Relaxed structures from a DFT study of the aqueous equilibrium [In(H2O)6]³⁺ + HS⁻ ⇌ [In(HS)(H2O)5]²⁺ + H2O; ligand, in any protonation state: sulfide

They can include metastable forms and fragments. Learned potentials proposed many of the starting structures.

A dissolved species (11 H, 1 In, 5 O and 1 S atoms, charge +2, singlet), relaxed in B3LYP-D4 in a continuum of water:
18
pbc="F F F"
In -0.29 -0.067 -0.31
S -1.353 -0.525 -2.455
O 0.673 -2.086 0.082
O -2.098 -0.754 0.878
O -1.028 2.047 0.023
O 0.515 0.33 1.749
O 1.739 0.769 -0.871
H -0.248 -0.23 -3.173
H 1.492 -2.052 0.607
H 0.884 -2.617 -0.706
H -2.388 -0.14 1.574
H -1.982 -1.615 1.317
H -1.135 2.591 -0.777
H -0.491 2.576 0.638
H 0.241 -0.324 2.415
H 1.486 0.371 1.797
H 1.691 1.578 -1.411
H 2.293 0.148 -1.376

A dissolved species (13 H, 1 In, 6 O and 1 S atoms, charge +2, singlet), relaxed in B3LYP-D4 in a continuum of water:
21
pbc="F F F"
In -0.039 -0.107 -0.295
S 0.233 -0.791 -2.62
O -0.361 0.409 1.827
O 0.66 -2.149 0.727
O 0.626 2.19 -0.474
O -1.921 1.285 -0.557
O 2.216 0.024 0.322
O -2.015 -1.377 -0.069
H 1.554 -0.516 -2.644
H -1.052 1.08 1.969
H 0.432 0.735 2.287
H 0.201 -2.336 1.563
H 0.522 -2.939 0.178
H 1.107 2.399 -1.292
H 1.207 2.488 0.247
H -1.621 2.17 -0.823
H -2.573 1.01 -1.223
H 2.78 0.535 -0.283
H 2.614 -0.861 0.38
H -1.882 -2.275 0.278
H -2.69 -0.977 0.504

A dissolved species (9 H, 1 In, 4 O and 1 S atoms, charge +2, singlet), relaxed in B3LYP-D4 in a continuum of water:
15
pbc="F F F"
In -0.299 -0.221 -0.374
S -1.104 -1.561 -2.199
O -1.277 1.525 0.506
O 0.987 1.328 -1.377
O -1.424 -1.307 1.254
O 1.441 -0.522 0.93
H -0.361 -0.902 -3.116
H -1.493 1.461 1.454
H -0.822 2.378 0.383
H 1.588 1.806 -0.777
H 1.548 0.985 -2.096
H -1.345 -0.913 2.142
H -1.193 -2.246 1.361
H 1.449 -1.365 1.418
H 2.306 -0.448 0.489

A dissolved species (11 H, 1 In, 5 O and 1 S atoms, charge +2, singlet), relaxed in B3LYP-D4 in a continuum of water:
18
pbc="F F F"
In 0.092 0.406 0.115
S 1.362 2.379 0.781
O -1.21 -1.318 -0.487
O -0.425 1.002 -2.009
O 0.162 -0.771 2.052
O -1.902 1.288 0.734
O 1.683 -0.96 -0.74
H 2.556 1.813 0.503
H -1.939 -1.51 0.128
H -0.73 -2.157 -0.607
H -0.611 0.261 -2.612
H 0.235 1.556 -2.461
H 0.907 -0.57 2.645
H 0.166 -1.738 1.937
H -2.613 1.189 0.076
H -2.259 0.925 1.563
H 2.381 -1.202 -0.105
H 2.146 -0.592 -1.513

A dissolved species (11 H, 1 In, 5 O and 1 S atoms, charge +2, singlet), relaxed in B3LYP-D4 in a continuum of water:
18
pbc="F F F"
In 0.095 0.401 0.126
S 1.367 2.368 0.808
O -1.193 -1.322 -0.506
O -0.42 1.017 -1.994
O 0.127 -0.76 2.072
O -1.902 1.27 0.748
O 1.701 -0.95 -0.729
H 2.548 1.856 0.399
H -1.891 -1.567 0.125
H -0.701 -2.139 -0.696
H -0.628 0.284 -2.599
H 0.249 1.559 -2.447
H 0.901 -0.597 2.64
H 0.068 -1.727 1.973
H -2.584 1.26 0.054
H -2.308 0.845 1.524
H 2.342 -1.264 -0.068
H 2.23 -0.532 -1.431

A dissolved species with 12 outer waters (35 H, 1 In, 17 O and 1 S atoms, charge +2, singlet), relaxed in B3LYP-D4 in a continuum of water:
54
pbc="F F F"
In -0.445 1.107 -0.098
S 0.585 3.111 0.98
O -1.398 -0.664 -1.079
O -0.701 2.131 -2.053
O -0.454 -0.23 1.751
O -2.532 1.746 0.378
O 1.471 0.104 -0.719
H 1.783 2.923 0.39
H -2.25 -0.99 -0.673
H -0.786 -1.437 -1.183
H -1.161 1.606 -2.752
H 0.128 2.539 -2.439
H 0.116 0.172 2.455
H -0.05 -1.136 1.592
H -3.167 1.564 -0.376
H -2.88 1.215 1.137
H 2.003 -0.116 0.098
H 2.089 0.631 -1.297
O 0.818 -2.531 1.395
H 0.555 -3.324 1.921
H 0.746 -2.769 0.446
O -2.255 0.437 -3.469
H -1.942 -0.221 -2.812
H -2.165 0.026 -4.342
O 2.807 -0.594 1.523
H 2.43 -0.026 2.23
H 2.282 -1.424 1.574
O -3.784 -1.329 -0.065
H -3.713 -1.033 0.873
H -4.092 -2.247 -0.043
O 0.604 -2.437 -1.351
H 1.164 -1.63 -1.371
H 0.806 -2.941 -2.154
O 4.79 0.986 0.24
H 4.174 0.394 0.721
H 4.94 1.734 0.838
O -3.142 -0.11 2.286
H -2.172 -0.274 2.335
H -3.468 -0.049 3.196
O 0.088 -4.649 2.975
H 0.688 -5.41 2.916
H -0.788 -5.015 2.771
O -4.264 1.027 -1.544
H -4.314 0.131 -1.148
H -3.726 0.898 -2.352
O 3.374 1.469 -2.016
H 3.815 0.989 -2.735
H 3.975 1.389 -1.228
O 1.522 3.255 -2.966
H 1.62 4.14 -2.582
H 2.261 2.723 -2.588
O 1.378 1.03 3.307
H 1.392 1.219 4.258
H 1.244 1.891 2.85

A dissolved species with 12 outer waters (37 H, 1 In, 18 O and 1 S atoms, charge +2, singlet), relaxed in B3LYP-D4 in a continuum of water:
57
pbc="F F F"
In -0.686 -0.508 -0.566
S 0.129 -1.558 -2.652
O -1.446 0.302 1.33
O -0.987 -2.568 0.489
O 0.692 1.445 -0.848
O -2.045 1.267 -1.514
O 1.341 -0.819 0.643
O -2.835 -1.237 -1.081
H 1.41 -1.172 -2.478
H -1.913 1.173 1.21
H -0.685 0.506 1.957
H -1.502 -2.475 1.329
H -0.15 -3.023 0.729
H 0.468 1.905 -1.693
H 1.654 1.199 -0.91
H -2.264 1.912 -0.804
H -1.538 1.787 -2.183
H 2.124 -0.463 0.146
H 1.536 -1.765 0.837
H -3.418 -1.685 -0.407
H -3.309 -0.443 -1.378
O -0.274 2.539 -3.151
H -0.334 3.457 -3.453
H -0.193 1.967 -3.957
O -0.188 0.643 -5.071
H -0.116 -0.076 -4.403
H 0.617 0.565 -5.607
O -2.551 -1.937 2.627
H -2.346 -2.113 3.577
H -2.293 -1.013 2.438
O 0.697 0.89 2.762
H 0.767 1.79 2.376
H 1.186 0.312 2.138
O 0.348 3.216 1.213
H 0.867 4.028 1.107
H 0.547 2.659 0.42
O -4.381 -2.505 0.713
H -3.856 -2.344 1.534
H -5.233 -2.068 0.862
O 3.172 0.461 -0.822
H 3.927 0.964 -0.432
H 3.473 0.086 -1.684
O -2.314 2.77 0.794
H -2.992 3.286 1.255
H -1.439 3.175 1.007
O -1.996 -2.554 5.241
H -2.627 -2.174 5.873
H -1.13 -2.237 5.541
O 1.536 -3.517 1.105
H 1.742 -3.87 1.985
H 2.006 -4.089 0.477
O 3.914 -0.572 -3.253
H 3.317 -0.244 -3.945
H 3.819 -1.537 -3.29
O 5.243 1.88 0.285
H 5.023 2.817 0.409
H 5.483 1.567 1.171
